Relaxed structures: P21/m Ta2Se3(10-1) on R-3m AgInO2(01-12)

2 cells of Ta2Se3(10-1) on 3 of AgInO2(01-12), with [010] along [01-1-1]; the film is strained by −0.9% and −3.6% in the plane and +1.8% along its normal. The learned potential PET-MAD placed the film on the substrate, for up to three pairs of terminations. DFT then relaxed up to 6 Å on each side of the interface, with the rest of the substrate held and the rest of the film rigid, and the same atoms of each slab alone.

The interface (27 Ag, 27 In, 54 O, 24 Se and 16 Ta atoms), relaxed in r2SCAN+rVV10:
148
Lattice="0 6.5816 0 -9.8264 0 0 0 0 48" pbc="T T F"
O -6.552 2.051 6.727
O -3.276 2.051 6.727
O -0.001 2.051 6.727
Ag -6.55 0.081 7.419
Ag -3.275 0.081 7.419
Ag 0.001 0.081 7.419
In -8.189 3.17 7.365
In -4.914 3.17 7.365
In -1.638 3.17 7.365
O -6.551 4.594 7.828
O -3.276 4.594 7.828
O 0 4.594 7.828
O -8.188 2.88 9.497
O -4.913 2.88 9.497
O -1.638 2.88 9.497
In -6.551 4.196 10
In -3.275 4.196 10
In 0 4.196 10
Ag -8.186 0.893 10.084
Ag -4.911 0.893 10.084
Ag -1.635 0.893 10.084
O -8.188 5.473 10.615
O -4.913 5.473 10.615
O -1.637 5.473 10.615
O -6.551 3.678 12.128
O -3.276 3.678 12.128
O 0 3.678 12.128
Ag -6.551 1.691 12.724
Ag -3.276 1.691 12.724
Ag 0 1.691 12.724
In -8.189 4.982 12.724
In -4.913 4.982 12.724
In -1.638 4.982 12.724
O -6.551 6.286 13.32
O -3.276 6.286 13.32
O 0 6.286 13.32
O -8.189 4.493 14.845
O -4.913 4.493 14.845
O -1.638 4.493 14.845
Ag -8.189 2.506 15.441
Ag -4.913 2.506 15.441
Ag -1.638 2.506 15.441
In -6.551 5.797 15.441
In -3.276 5.797 15.441
In 0 5.797 15.441
O -8.189 0.519 16.037
O -4.913 0.519 16.037
O -1.638 0.519 16.037
O -6.551 5.309 17.562
O -3.276 5.309 17.562
O 0 5.309 17.562
In -8.189 0.031 18.158
In -4.913 0.031 18.158
In -1.638 0.031 18.158
Ag -6.551 3.321 18.158
Ag -3.276 3.321 18.158
Ag 0 3.321 18.158
O -6.551 1.334 18.755
O -3.276 1.334 18.755
O 0 1.334 18.755
O -8.189 6.123 20.279
O -4.913 6.123 20.279
O -1.638 6.123 20.279
In -6.551 0.846 20.875
In -3.276 0.846 20.875
In 0 0.846 20.875
Ag -8.189 4.136 20.875
Ag -4.913 4.136 20.875
Ag -1.638 4.136 20.875
O -8.189 2.15 21.471
O -4.913 2.15 21.471
O -1.638 2.15 21.471
O -6.551 0.357 22.996
O -3.276 0.357 22.996
O 0 0.357 22.996
In -8.189 1.661 23.592
In -4.913 1.661 23.592
In -1.638 1.661 23.592
Ag -6.551 4.952 23.592
Ag -3.276 4.952 23.592
Ag 0 4.952 23.592
O -6.551 2.964 24.189
O -3.276 2.964 24.189
O 0 2.964 24.189
O -8.189 1.198 25.706
O -4.922 1.164 25.718
O -1.634 1.168 25.717
Ag -8.179 5.783 26.226
In -3.281 2.426 26.315
In -6.545 2.486 26.305
In -0.006 2.501 26.3
Ag -4.894 5.751 26.291
Ag -1.67 5.753 26.287
O -8.175 3.797 26.789
O -4.863 3.763 26.883
O -1.711 3.762 26.881
O -9.797 2.078 28.424
O -3.296 1.991 28.533
O -6.568 2.071 28.46
Ag -0.017 0.039 28.738
Ag -6.495 0.034 28.83
In -8.188 3.502 28.928
In -4.919 3.371 29
In -1.644 3.36 28.998
Ag -3.344 6.503 29.163
O -0.061 4.658 29.285
O -6.485 4.652 29.392
O -3.332 4.423 30.046
Se -8.245 1.021 31.52
Se -1.411 6.001 31.633
Se -1.429 2.639 31.689
Se -8.152 4.282 31.765
Se -5.255 2.63 31.991
Se -5.29 5.98 32.028
Ta -3.342 4.351 32.288
Ta -3.338 0.984 32.473
Ta -0.179 0.985 33.341
Ta -0.232 4.36 33.364
Ta -7.527 2.49 33.503
Ta -7.551 6.103 33.487
Ta -4.415 2.658 34.484
Ta -4.42 5.959 34.496
Se -2.512 4.309 34.778
Se -2.491 1.017 34.871
Se -9.422 2.674 35.16
Se -9.413 5.954 35.205
Se -6.352 4.301 35.254
Se -6.322 1.011 35.359
Se -4.203 2.663 37.61
Se -4.203 5.954 37.61
Se -1.17 1.017 37.727
Se -1.17 4.308 37.727
Se -8.12 2.663 37.98
Se -8.12 5.954 37.98
Ta -6.175 1.016 38.294
Ta -6.175 4.307 38.294
Ta -3.042 1.016 39.424
Ta -3.042 4.307 39.424
Ta -0.561 2.662 39.554
Ta -0.561 5.952 39.554
Ta -7.234 2.666 40.34
Ta -7.234 5.957 40.34
Se -5.366 1.019 40.836
Se -5.366 4.31 40.836
Se -9.083 1.018 41.218
Se -9.083 4.309 41.218
Se -2.423 2.665 41.297
Se -2.423 5.956 41.297

The strained slab of P21/m Ta2Se3(10-1) alone (24 Se and 16 Ta atoms), relaxed in r2SCAN+rVV10:
40
Lattice="0 6.5816 0 -9.8264 0 0 0 0 23.04" pbc="T T F"
Se -8.189 1.019 6.615
Se -8.189 4.31 6.615
Se -1.518 2.665 6.662
Se -1.518 5.956 6.662
Se -5.219 2.665 7.144
Se -5.219 5.955 7.144
Ta -3.323 1.019 7.626
Ta -3.323 4.31 7.626
Ta -0.197 1.02 8.364
Ta -0.197 4.311 8.364
Ta -7.584 2.664 8.508
Ta -7.584 5.955 8.508
Ta -4.413 2.665 9.663
Ta -4.413 5.956 9.663
Se -2.469 1.02 9.999
Se -2.469 4.311 9.999
Se -9.444 2.666 10.208
Se -9.444 5.956 10.208
Se -6.383 1.02 10.356
Se -6.383 4.31 10.356
Se -4.237 2.67 12.678
Se -4.237 5.96 12.678
Se -1.204 1.024 12.795
Se -1.204 4.315 12.795
Se -8.153 2.67 13.048
Se -8.153 5.961 13.048
Ta -6.209 1.023 13.362
Ta -6.209 4.314 13.362
Ta -3.076 1.023 14.492
Ta -3.076 4.314 14.492
Ta -0.595 2.668 14.622
Ta -0.595 5.959 14.622
Ta -7.268 2.673 15.408
Ta -7.268 5.964 15.408
Se -5.4 1.026 15.904
Se -5.4 4.316 15.904
Se -9.117 1.025 16.286
Se -9.117 4.316 16.286
Se -2.457 2.672 16.365
Se -2.457 5.963 16.365
